Relaxed structures from a DFT study of the asymmetric 52.2° grain boundary (3 -4 0)/(2 -11 10) (Σ75) in CsCl-type NiAl

They can include metastable forms and reference structures, such as a clean host or a free molecule. Learned potentials proposed many of the starting structures, and made any amorphous part.

A form of the boundary (167 Al and 167 Ni atoms), relaxed in r2SCAN:
334
Lattice="8.5913 0 0.009 -2.8638 14.3188 0.0036 -2.4647 -0.5669 32.4619" pbc="T T T"
Ni -1.432 7.159 0
Ni 1.427 7.157 0.002
Al -0.006 5.156 0.315
Al 2.866 5.155 0.311
Al 5.727 5.155 0.316
Ni 4.296 3.149 0.703
Ni 1.431 3.156 0.7
Ni 7.158 3.154 0.693
Al 0.004 1.153 0.931
Al 2.861 1.152 0.934
Al 5.729 1.155 0.931
Ni -1.427 13.443 1.059
Ni 1.435 13.441 1.062
Ni 4.296 13.444 1.064
Al 0.006 11.433 1.324
Al 2.862 11.431 1.318
Al 5.73 11.433 1.318
Ni -1.433 9.434 1.695
Ni 1.43 9.427 1.698
Ni 4.292 9.432 1.696
Al -0.008 7.437 2.007
Al 2.86 7.439 2.001
Al 5.72 7.436 2.012
Ni 1.429 5.437 2.284
Ni 4.291 5.434 2.291
Ni 7.149 5.433 2.315
Al 0.006 3.444 2.701
Al 2.865 3.441 2.703
Al 5.72 3.445 2.708
Ni 1.431 1.447 2.992
Ni 4.297 1.448 2.961
Ni 7.177 1.448 2.968
Al -2.852 13.734 3.071
Al 0.001 13.734 3.077
Al 2.882 13.743 3.077
Ni -1.426 11.707 3.29
Ni 1.445 11.716 3.301
Ni 4.296 11.721 3.278
Al -0.004 9.719 3.698
Al 2.869 9.725 3.706
Al 5.709 9.717 3.687
Ni -1.444 7.738 4.019
Ni 1.43 7.725 4.021
Ni 4.261 7.72 4.033
Al -0.004 5.721 4.288
Al 2.843 5.713 4.276
Al 5.698 5.709 4.315
Ni 7.174 3.737 4.742
Ni 1.455 3.725 4.766
Ni 4.249 3.719 4.8
Al 0.027 1.737 5.029
Al 2.851 1.738 5.008
Al 5.748 1.76 4.975
Ni 1.457 14.056 5.026
Ni -1.441 14.01 5.074
Ni 4.35 14.039 5.07
Al 0.048 11.991 5.263
Al 2.895 12.012 5.27
Al 5.729 11.993 5.252
Ni -1.49 9.978 5.712
Ni 1.444 10.029 5.734
Ni 4.324 10.026 5.785
Al -0.01 8.031 6.022
Al 5.659 8.021 5.992
Al 2.838 8.06 6.049
Ni -1.43 6.02 6.233
Ni 1.422 5.997 6.232
Ni 4.181 5.979 6.252
Al 0.02 4.017 6.761
Al 5.719 3.967 6.784
Al 2.918 -0.102 6.988
Al 5.761 -0.007 6.987
Ni 4.305 1.93 7.037
Al 2.867 3.955 6.998
Ni 7.202 2.051 7.052
Ni -1.383 12.191 7.079
Al 0.04 -0.083 7.17
Ni 1.445 1.969 7.244
Ni 1.532 12.317 7.204
Ni 4.329 12.257 7.173
Al -0.063 10.236 7.696
Al 2.821 10.405 7.76
Ni -1.585 8.318 7.964
Al 5.647 6.327 8.069
Ni 1.382 8.446 8.062
Ni 4.212 8.401 8.144
Al 5.679 10.44 8.09
Al -0.1 6.38 8.214
Al 2.703 6.395 8.194
Ni -1.402 4.198 8.816
Al 0.048 12.354 9.039
Ni 4.365 -0.046 9.055
Ni -2.425 12.739 9.144
Al 5.851 1.936 9.167
Al 3.884 13.379 9.177
Al 1.898 0.55 9.288
Ni -0.392 1.174 9.269
Ni 3.339 2.538 9.342
Al 0.943 3.299 9.437
Al 4.941 4.392 9.795
Ni 2.637 4.994 10.05
Ni -1.991 6.443 10.139
Al -0.493 8.354 10.165
Ni 0.951 10.316 10.214
Ni 0.295 5.545 10.251
Al 4.196 7.001 10.255
Ni 1.823 7.532 10.271
Ni 5.677 8.992 10.265
Al 3.257 9.575 10.342
Al -1.632 11.034 10.653
Ni 4.511 11.683 10.817
Al 2.054 12.472 10.863
Ni 6.258 0.275 11.14
Ni -0.412 13.257 11.104
Al 3.926 0.889 11.249
Al -2.789 13.86 11.153
Ni 1.533 1.553 11.405
Al -0.816 2.178 11.425
Ni 5.442 2.81 11.612
Al 3.102 3.418 11.723
Al -1.585 4.761 11.765
Ni 0.774 3.985 11.947
Ni 4.596 5.394 12.025
Al 2.126 6.06 12.118
Ni -0.242 6.827 12.208
Al 6 7.452 12.248
Ni 3.6 8.07 12.326
Al 1.238 8.791 12.304
Ni -1.152 9.425 12.404
Al 5.05 10.073 12.526
Ni 2.663 10.778 12.528
Al 0.244 11.45 12.677
Ni -2.166 12.141 12.862
Al 3.991 12.833 12.938
Ni 1.578 13.524 13.044
Al 2.065 -0.116 13.239
Ni -0.331 0.528 13.308
Al 5.908 1.178 13.403
Ni 3.546 1.84 13.533
Al 1.162 2.468 13.687
Ni -1.199 3.173 13.66
Al 5.013 3.816 13.814
Ni 2.624 4.464 13.928
Al 0.23 5.165 13.999
Ni -2.146 5.808 14.033
Al 4.048 6.482 14.158
Ni 1.648 7.177 14.235
Al -0.73 7.846 14.324
Ni 5.458 8.503 14.401
Al 3.091 9.183 14.452
Ni 0.718 9.851 14.489
Al -1.675 10.498 14.634
Ni 4.534 11.184 14.721
Al 2.134 11.845 14.794
Ni -0.258 12.509 14.938
Al -2.657 13.193 15.068
Ni 3.539 13.852 15.175
Al 4.024 0.21 15.293
Ni 1.638 0.885 15.452
Al -0.757 1.55 15.521
Ni 5.458 2.213 15.621
Al 3.076 2.879 15.753
Ni 0.687 3.543 15.843
Al -1.69 4.201 15.888
Ni 4.516 4.875 15.975
Al 2.128 5.541 16.079
Ni -0.264 6.208 16.163
Al -2.647 6.883 16.232
Ni 3.561 7.559 16.302
Al 1.168 8.226 16.385
Ni -1.219 8.891 16.49
Al 4.987 9.566 16.577
Ni 2.61 10.224 16.621
Al 0.221 10.888 16.712
Ni -2.161 11.554 16.843
Al 4.054 12.217 16.944
Ni 1.658 12.881 17.013
Al -0.727 13.557 17.172
Ni -0.243 -0.086 17.29
Al 5.953 0.574 17.396
Ni 3.554 1.258 17.527
Al 1.163 1.922 17.671
Ni -1.238 2.583 17.744
Al 4.971 3.269 17.831
Ni 2.579 3.915 17.976
Al 0.206 4.584 18.012
Ni -2.161 5.264 18.063
Al 4.027 5.921 18.141
Ni 1.649 6.59 18.23
Al -0.751 7.285 18.307
Ni 5.442 7.959 18.432
Al 3.067 8.601 18.466
Ni 0.673 9.303 18.537
Al -1.716 9.951 18.65
Ni 4.496 10.594 18.805
Al 2.134 11.299 18.778
Ni -0.249 11.926 18.932
Al -2.611 12.589 19.062
Ni 3.628 13.239 19.157
Al 1.232 13.883 19.226
Ni 1.718 0.243 19.421
Al -0.694 0.934 19.527
Ni 5.463 1.626 19.603
Al 3.052 2.317 19.787
Ni 0.633 2.989 19.937
Al -1.753 3.694 19.939
Ni 4.448 4.341 20.061
Ni -0.303 5.696 20.139
Al 2.059 4.976 20.16
Al -2.703 6.315 20.217
Ni 3.538 6.94 20.256
Al 1.171 7.707 20.347
Ni -1.3 8.373 20.439
Ni 2.523 9.782 20.517
Al 4.882 9.006 20.7
Al 0.195 10.349 20.742
Ni -2.146 10.957 20.853
Al 4.113 11.589 21.04
Ni 1.764 12.214 21.06
Al -0.629 12.878 21.216
Al 6.086 -0.094 21.311
Ni -2.961 13.491 21.325
Ni 3.709 0.51 21.361
Al 1.243 1.295 21.602
Ni -1.214 2.084 21.648
Al 4.929 2.733 21.812
Al 0.039 4.191 22.122
Ni -2.38 4.775 22.2
Ni 1.474 6.235 22.194
Al -0.9 6.766 22.21
Ni 3.002 8.222 22.214
Ni 2.346 3.451 22.251
Al 3.789 5.413 22.299
Ni 5.288 7.324 22.326
Ni 0.66 8.773 22.415
Al -1.644 9.375 22.67
Al 2.354 10.467 23.027
Ni -0.042 11.229 23.123
Ni 3.689 12.593 23.196
Al 1.399 13.217 23.177
Al -0.587 0.388 23.288
Ni 5.721 1.028 23.32
Al -2.554 11.831 23.298
Al 3.248 1.412 23.426
Ni -1.069 13.813 23.409
Ni 4.699 9.568 23.649
Ni -0.916 5.366 24.321
Al 0.594 7.371 24.271
Al 3.397 7.386 24.251
Al -2.382 3.327 24.375
Ni 1.915 5.321 24.402
Al -2.35 7.44 24.396
Ni 4.882 5.449 24.501
Al 0.476 3.361 24.705
Al 3.359 3.531 24.769
Ni 1.852 11.798 25.22
Ni -1.033 1.51 25.292
Ni 1.765 1.45 25.261
Al 3.256 13.85 25.295
Ni 4.68 1.575 25.386
Ni -3.905 11.716 25.413
Ni -1.009 11.836 25.428
Al 0.429 9.812 25.467
Al -2.464 13.774 25.478
Al 0.378 13.869 25.477
Al 3.277 9.749 25.704
Al -2.422 9.8 25.68
Ni 4.727 7.746 26.231
Ni -0.885 7.788 26.213
Ni 1.875 7.77 26.233
Al 0.458 5.707 26.416
Al 3.306 5.736 26.443
Al -2.362 5.746 26.473
Ni -1.028 3.74 26.68
Ni 1.853 3.737 26.731
Ni 4.786 3.789 26.752
Al -2.432 1.774 27.212
Al 0.401 1.755 27.195
Al 3.249 1.776 27.202
Ni -1.053 -0.272 27.395
Ni 1.839 -0.289 27.439
Ni 4.737 -0.243 27.391
Al 3.27 12.03 27.435
Al -2.451 12.006 27.49
Al 0.446 12.029 27.457
Ni -3.878 10.03 27.723
Ni -0.952 10.048 27.665
Ni 1.842 10.042 27.699
Al 3.301 8.045 28.177
Al -2.401 8.058 28.15
Al 0.454 8.054 28.188
Ni -0.964 6.047 28.432
Ni 1.867 6.042 28.443
Ni 4.741 6.029 28.446
Al -2.412 4.049 28.778
Al 0.427 4.041 28.759
Al 3.3 4.048 28.766
Ni -1 2.046 29.187
Ni 1.851 2.051 29.164
Ni 4.723 2.06 29.175
Al 0.414 0.023 29.388
Al 3.296 0.032 29.388
Al 6.149 0.033 29.394
Ni -3.881 12.319 29.497
Ni -1 12.318 29.504
Ni 1.866 12.319 29.473
Al -2.423 10.322 29.757
Al 0.432 10.326 29.762
Al 3.29 10.323 29.764
Ni -3.852 8.334 30.15
Ni -0.995 8.333 30.174
Ni 1.868 8.33 30.181
Al -2.423 6.331 30.453
Al 0.437 6.328 30.464
Al 3.304 6.329 30.458
Ni -0.995 4.334 30.768
Ni 1.867 4.34 30.767
Ni 4.729 4.333 30.77
Al -2.433 2.334 31.147
Al 0.435 2.336 31.147
Al 3.291 2.334 31.141
Ni -1 0.323 31.4
Ni 1.862 0.325 31.402
Ni 4.724 0.324 31.406
Al -2.433 12.612 31.533
Al 0.436 12.614 31.53
Al 3.293 12.613 31.534
Ni -3.861 10.612 31.772
Ni -0.999 10.618 31.761
Ni 1.866 10.611 31.765
Al -2.431 8.612 32.148
Al 3.303 8.611 32.15
Al 0.43 8.612 32.153
Ni 1.87 6.61 32.463

A form of the boundary (167 Al and 167 Ni atoms), relaxed in r2SCAN:
334
Lattice="8.5913 0 -0.0048 -2.8638 14.3188 -0.0016 3.6571 -0.3253 32.4711" pbc="T T T"
Ni -1.432 7.159 0
Ni 1.434 7.155 -0.003
Ni 4.275 7.157 0.005
Al 0 5.15 0.304
Al 2.863 5.155 0.299
Al 5.724 5.153 0.288
Ni 7.155 3.145 0.693
Ni 1.438 3.154 0.694
Ni 4.293 3.157 0.689
Al 0.005 1.155 0.93
Al 2.871 1.154 0.931
Al 5.723 1.151 0.935
Ni -1.426 13.446 1.054
Ni 1.437 13.436 1.063
Ni 4.298 13.442 1.067
Al 0.004 11.432 1.326
Al 2.867 11.429 1.334
Al 5.728 11.433 1.323
Ni -1.438 9.435 1.721
Ni 1.424 9.424 1.724
Ni 4.295 9.428 1.714
Al -0.018 7.432 2.004
Al 2.855 7.437 2.009
Al 5.724 7.441 2.005
Ni 1.43 5.426 2.296
Ni 4.299 5.432 2.274
Ni 7.133 5.426 2.258
Al -0.007 3.439 2.691
Al 2.878 3.44 2.702
Al 5.728 3.437 2.703
Ni 4.305 1.439 2.993
Ni 1.455 1.454 2.973
Ni 7.165 1.451 2.966
Al 0.015 13.736 3.073
Al 2.871 13.73 3.079
Al 5.757 13.742 3.073
Ni -1.424 11.723 3.285
Ni 1.43 11.71 3.304
Ni 4.316 11.714 3.302
Al -0.03 9.717 3.72
Al 2.846 9.719 3.713
Al 5.739 9.729 3.724
Ni 1.379 7.734 4.009
Ni 4.295 7.744 4.018
Ni 7.127 7.73 4.049
Al -0.071 5.699 4.245
Al 2.876 5.721 4.267
Al 5.689 5.716 4.277
Ni 1.432 3.729 4.737
Ni 4.328 3.729 4.795
Ni 7.143 3.705 4.789
Al 2.903 1.74 5.02
Al 5.737 1.735 5.008
Al 8.619 1.763 4.984
Ni 4.343 14.044 5.02
Ni -1.37 14.041 5.068
Ni 1.44 14.006 5.074
Al 0.004 11.998 5.272
Al 2.919 11.98 5.265
Al 5.775 11.997 5.273
Ni 1.334 9.973 5.75
Ni 4.305 10.014 5.736
Ni 7.197 10.014 5.854
Al 2.795 8.036 5.987
Ni 1.376 5.986 6.065
Al -0.095 7.941 6.099
Al 5.705 8.053 6.067
Ni 7.037 5.946 6.186
Ni 4.251 6.034 6.27
Al 2.894 4.016 6.785
Al 0.03 4.072 6.897
Al 8.641 -0.013 6.988
Ni 1.477 2.061 7.02
Al 5.764 3.97 6.953
Al 2.959 14.211 6.979
Ni 7.216 1.958 7.056
Ni 1.51 12.197 7.088
Al 2.945 -0.063 7.162
Ni 4.373 1.974 7.192
Ni -1.396 12.28 7.184
Ni 4.42 12.296 7.191
Al 2.805 10.224 7.712
Al 5.624 10.357 7.819
Al 2.412 6.384 8.047
Ni 4.126 8.275 8.011
Ni -0.152 6.273 8.118
Ni 1.186 8.432 8.064
Al 5.697 6.41 8.183
Ni 7.112 8.506 8.208
Al -0.054 10.548 8.192
Ni 1.771 4.091 9.039
Al 3.006 12.39 9.038
Ni 7.322 -0.016 9.068
Ni 2.616 1.3 9.227
Al 8.827 1.96 9.161
Ni 0.566 12.838 9.165
Al 6.892 13.498 9.177
Al 4.915 0.637 9.282
Ni 6.429 2.613 9.416
Al 4.099 3.282 9.417
Al 8.022 4.516 9.721
Ni 4.034 10.345 10.039
Ni 5.699 5.075 10.092
Ni 1.111 6.504 10.136
Al 2.523 8.47 10.141
Al 3.434 5.739 10.207
Al 7.301 7.08 10.173
Ni 4.956 7.699 10.241
Ni 0.099 9.088 10.333
Al 6.347 9.759 10.383
Al 1.379 11.129 10.681
Al 5.058 12.538 10.847
Ni -1.051 11.864 10.878
Ni 2.612 13.356 11.1
Ni 9.287 0.357 11.155
Al 0.239 13.996 11.158
Al 6.955 0.973 11.266
Ni 4.563 1.66 11.411
Al 2.214 2.316 11.385
Ni 8.47 2.907 11.553
Al 6.136 3.51 11.753
Al 1.393 4.859 11.845
Ni 3.798 4.159 11.912
Ni 7.625 5.495 11.996
Al 5.241 6.209 12.145
Ni 2.821 6.902 12.185
Al 0.464 7.536 12.244
Ni 6.685 8.199 12.28
Al 4.284 8.913 12.275
Ni 1.88 9.516 12.432
Al -0.501 10.201 12.554
Ni 5.692 10.908 12.559
Al 3.267 11.556 12.694
Ni 0.873 12.26 12.868
Al 7.025 12.959 12.97
Ni 4.612 13.614 13.046
Al 5.097 -0.007 13.242
Ni 2.706 0.666 13.304
Al 8.936 1.292 13.394
Ni 6.57 1.937 13.559
Al 4.195 2.597 13.676
Ni 1.84 3.274 13.666
Al 8.043 3.914 13.804
Ni 5.66 4.582 13.938
Al 3.265 5.277 14.012
Ni 0.872 5.91 14.054
Al 7.091 6.6 14.153
Ni 4.679 7.296 14.219
Al 2.309 7.942 14.334
Ni -0.087 8.608 14.4
Al 6.135 9.29 14.442
Ni 3.759 9.947 14.481
Al 1.365 10.607 14.647
Ni 7.575 11.296 14.74
Al 5.168 11.952 14.809
Ni 2.773 12.619 14.943
Al 0.379 13.311 15.071
Ni 6.573 13.966 15.187
Al 7.059 0.31 15.3
Ni 4.676 1.004 15.448
Al 2.277 1.661 15.522
Ni 8.486 2.316 15.621
Al 6.106 2.995 15.762
Ni 3.718 3.66 15.848
Al 1.337 4.308 15.892
Ni 7.546 4.988 15.967
Al 5.16 5.66 16.086
Ni 2.765 6.309 16.185
Al 8.979 6.993 16.232
Ni 6.601 7.677 16.288
Al 4.206 8.326 16.387
Ni 1.821 8.998 16.506
Al 8.029 9.678 16.581
Ni 5.648 10.326 16.625
Al 3.26 10.991 16.711
Ni 0.881 11.67 16.852
Al 7.089 12.325 16.951
Ni 4.691 12.982 17.025
Al 2.307 13.676 17.173
Ni 2.794 0.02 17.286
Al 8.988 0.676 17.402
Ni 6.593 1.367 17.53
Al 4.198 2.034 17.664
Ni 1.791 2.69 17.733
Al 8.001 3.379 17.827
Ni 5.607 4.039 17.992
Al 3.232 4.697 18.032
Ni 9.453 5.378 18.073
Al 7.058 6.044 18.139
Ni 4.687 6.69 18.254
Al 2.275 7.386 18.32
Ni 8.494 8.076 18.419
Al 6.101 8.709 18.461
Ni 3.707 9.404 18.535
Al 1.324 10.072 18.669
Ni 7.527 10.712 18.808
Al 5.171 11.389 18.797
Ni 2.796 12.049 18.914
Al 0.43 12.694 19.079
Ni 6.66 13.32 19.169
Al 4.269 13.994 19.231
Ni 4.755 0.372 19.427
Al 2.341 1.027 19.503
Ni 8.494 1.726 19.605
Al 6.1 2.43 19.779
Ni 3.674 3.078 19.914
Al 9.867 3.785 19.919
Ni 7.486 4.47 20.041
Al 5.082 5.073 20.198
Ni 2.682 5.788 20.193
Al 8.902 6.45 20.229
Ni 6.545 7.084 20.288
Al 4.125 7.777 20.329
Ni 1.741 8.491 20.477
Al 7.973 9.127 20.628
Ni 5.568 9.827 20.561
Al 3.23 10.477 20.72
Ni 0.896 11.079 20.92
Al 7.152 11.67 21.088
Ni 4.803 12.326 21.062
Al 2.411 13.013 21.207
Al 9.127 -0.01 21.315
Ni 0.079 13.629 21.318
Ni 6.754 0.63 21.373
Al 4.308 1.448 21.627
Ni 10.417 2.123 21.595
Al 7.988 2.858 21.792
Al 3.019 4.227 22.09
Ni 9.267 4.898 22.14
Ni 4.411 6.287 22.232
Al 6.843 5.516 22.332
Al 2.065 6.907 22.3
Ni 8.255 7.483 22.337
Al 5.933 8.247 22.266
Ni 5.333 3.642 22.434
Ni 3.667 8.911 22.381
Al 1.344 9.47 22.753
Al 5.267 10.704 23.056
Ni 2.937 11.373 23.058
Ni 6.751 12.686 23.246
Al 4.451 13.349 23.191
Al 11.066 0.488 23.291
Ni 8.801 1.148 23.309
Al 0.54 12.027 23.312
Al 6.361 1.596 23.435
Ni 7.596 9.896 23.434
Ni 2.044 14.003 23.405
Al 9.42 3.438 24.282
Ni 2.255 5.48 24.266
Al 3.669 7.576 24.29
Ni 8.18 5.554 24.409
Al 6.955 7.603 24.426
Ni 9.519 7.713 24.355
Ni 5.24 5.711 24.462
Al 3.742 3.629 24.654
Al 6.561 3.762 24.761
Ni 4.946 1.69 25.283
Ni 10.762 1.706 25.289
Ni 4.994 12.013 25.281
Al 6.421 14.049 25.311
Ni 7.857 1.789 25.386
Ni 2.15 12.028 25.417
Al 6.408 -0.225 25.494
Al 3.602 10.016 25.52
Ni 7.89 11.926 25.453
Al 0.725 13.999 25.485
Al 9.336 9.915 25.576
Al 6.472 9.97 25.688
Ni 5.115 7.952 26.203
Ni 2.329 8.041 26.287
Al 3.662 5.933 26.406
Al 9.462 6.045 26.374
Ni 7.991 8 26.408
Al 6.571 5.95 26.486
Ni 2.169 3.972 26.619
Ni 5.061 3.973 26.737
Ni 8.032 4.013 26.724
Al 3.591 1.989 27.2
Al 6.448 2.006 27.208
Al 9.362 1.989 27.201
Ni 10.736 -0.055 27.405
Ni 7.926 -0.019 27.399
Ni 5.023 -0.058 27.454
Al 0.747 12.223 27.489
Al 6.463 12.246 27.453
Al 3.63 12.251 27.465
Ni 2.223 10.281 27.684
Ni 5.039 10.257 27.678
Ni 7.934 10.257 27.736
Al 3.678 8.27 28.196
Al 6.49 8.265 28.206
Al 9.437 8.287 28.228
Ni 2.24 6.256 28.424
Ni 5.071 6.243 28.455
Ni 7.988 6.252 28.464
Al 3.628 4.257 28.749
Al 6.521 4.267 28.76
Al 9.396 4.27 28.753
Ni 5.051 2.273 29.171
Ni 7.937 2.277 29.17
Ni 10.79 2.263 29.188
Al 3.61 0.244 29.4
Al 6.495 0.256 29.394
Al 9.351 0.25 29.401
Ni 2.201 12.535 29.507
Ni 5.062 12.547 29.48
Ni 7.912 12.532 29.501
Al 3.639 10.55 29.77
Al 6.488 10.546 29.771
Al 9.374 10.548 29.782
Ni 2.234 8.56 30.215
Ni 5.068 8.554 30.199
Ni 7.937 8.56 30.177
Al 3.643 6.545 30.468
Al 6.512 6.549 30.464
Al 9.385 6.554 30.469
Ni 7.942 4.563 30.749
Ni 5.071 4.559 30.759
Ni 10.805 4.551 30.752
Al 6.5 2.557 31.139
Al 9.363 2.554 31.147
Al 3.638 2.553 31.15
Ni 5.068 0.544 31.406
Ni 7.93 0.55 31.411
Ni 10.792 0.54 31.419
Al 3.643 12.835 31.538
Al 6.496 12.832 31.543
Al 9.361 12.831 31.543
Ni 2.211 10.841 31.78
Ni 5.073 10.829 31.784
Ni 7.928 10.833 31.779
Al 3.642 8.833 32.185
Al 6.504 8.831 32.174
Al 9.366 8.836 32.17
